Relaxed surfaces of LaMnSi (P4/nmm)

Miller indices refer to the conventional cell with roughly a = 4.1 Å, c = 7.2 Å. A slab's termination, or an adsorbate's site, needn't be the most stable one. Unless it was free, the lattice is the bulk crystal's, which may come from another functional.

A (001) slab (4 La, 4 Mn and 4 Si atoms, net moment 7.1 μB), relaxed in PBEsol:
12
Lattice="3.9845 0 0 0 3.9845 0 0 0 27.9216" pbc="T T F"
La 0.996 0.996 7.867
Si 2.988 2.988 8.943
Mn 2.988 0.996 10.234
Mn 0.996 2.988 10.234
Si 0.996 0.996 11.55
La 2.988 2.988 12.661
La 0.996 0.996 15.26
Si 2.988 2.988 16.372
Mn 2.988 0.996 17.688
Mn 0.996 2.988 17.688
Si 0.996 0.996 18.979
La 2.988 2.988 20.055
